Relaxed point defects in GaInO3 (C2/m)

Each is one defect in a periodic cell, named by the atoms that it adds and removes. Nearby atoms may have rearranged, and its site needn't be the most stable one. Unless it was free, the lattice is the bulk crystal's, which may come from another functional.

One O vacancy (Ga20In20O59), relaxed in r2SCAN+rVV10:
99
Lattice="5.198 -8.0521 5.89 5.198 8.0521 5.89 7.8779 0 23.5225" pbc="T T T"
O 1.489 0 3.33
O 3.239 -1.608 5.351
O 3.239 1.608 5.351
Ga 3.765 -1.611 7.097
Ga 3.765 1.611 7.097
O 4.672 -3.22 7.362
O 4.669 0 7.364
O 4.672 3.22 7.362
In 6.79 -3.234 7.727
In 6.793 0 7.722
In 6.79 3.234 7.727
O 6.682 -4.876 9.199
O 6.698 -1.617 9.231
O 6.698 1.617 9.231
O 6.682 4.876 9.199
O 4.475 0 10.286
Ga 5.384 -1.613 10.546
Ga 5.384 1.613 10.546
O 8.438 -3.224 11.242
O 8.415 0 11.246
O 8.438 3.224 11.242
O 5.902 -1.611 12.293
O 5.902 1.611 12.293
Ga 8.967 -3.222 12.987
Ga 8.941 0 12.988
Ga 8.967 3.222 12.987
O 9.866 -1.602 13.249
O 9.866 1.602 13.249
In 5.542 0 13.599
O 7.649 -6.44 14.31
O 7.655 -3.221 14.309
O 7.643 0 14.316
O 7.655 3.221 14.309
O 7.649 6.44 14.31
In 7.552 -4.834 15.822
In 7.541 -1.611 15.827
In 7.541 1.611 15.827
In 7.552 4.834 15.822
O 9.675 -4.825 16.175
O 9.658 -1.604 16.176
O 9.658 1.604 16.176
O 9.675 4.825 16.175
Ga 10.581 -3.206 16.429
Ga 10.568 0 16.445
Ga 10.581 3.206 16.429
O 7.18 -3.227 17.123
O 7.18 0 17.131
O 7.18 3.227 17.123
O 11.092 -3.2 18.182
O 11.08 0 18.2
O 11.092 3.2 18.182
Ga 7.709 -3.224 18.865
Ga 7.709 0 18.876
Ga 7.709 3.224 18.865
O 8.622 -4.829 19.13
O 8.604 -1.614 19.146
O 8.604 1.614 19.146
O 8.622 4.829 19.13
In 10.746 -4.823 19.475
In 10.716 -1.601 19.518
In 10.716 1.601 19.518
In 10.746 4.823 19.475
O 10.628 -6.436 20.996
O 10.63 -3.227 20.998
O 10.63 3.227 20.998
O 10.628 6.436 20.996
O 10.621 0 21.071
In 12.753 0 21.701
O 8.425 -1.584 22.091
O 8.425 1.584 22.091
Ga 9.298 -3.22 22.298
Ga 9.298 3.22 22.298
Ga 9.389 0 22.54
O 12.367 -1.602 23.02
O 12.367 1.602 23.02
O 9.838 -3.212 24.043
O 9.838 3.212 24.043
Ga 12.932 -1.613 24.753
Ga 12.932 1.613 24.753
O 13.826 0 25.018
In 9.481 -1.543 25.261
In 9.481 1.543 25.261
O 11.574 -1.587 26.032
O 11.574 1.587 26.032
O 11.589 -4.827 26.07
O 11.589 4.827 26.07
In 11.464 -3.213 27.563
In 11.483 0 27.572
In 11.464 3.213 27.563
O 13.589 -3.221 27.927
O 13.602 0 27.928
O 13.589 3.221 27.927
Ga 14.504 -1.615 28.198
Ga 14.504 1.615 28.198
O 15.025 -1.619 29.944
O 15.025 1.619 29.944
O 16.78 0 31.96
In 16.704 -1.606 33.47
In 16.704 1.606 33.47
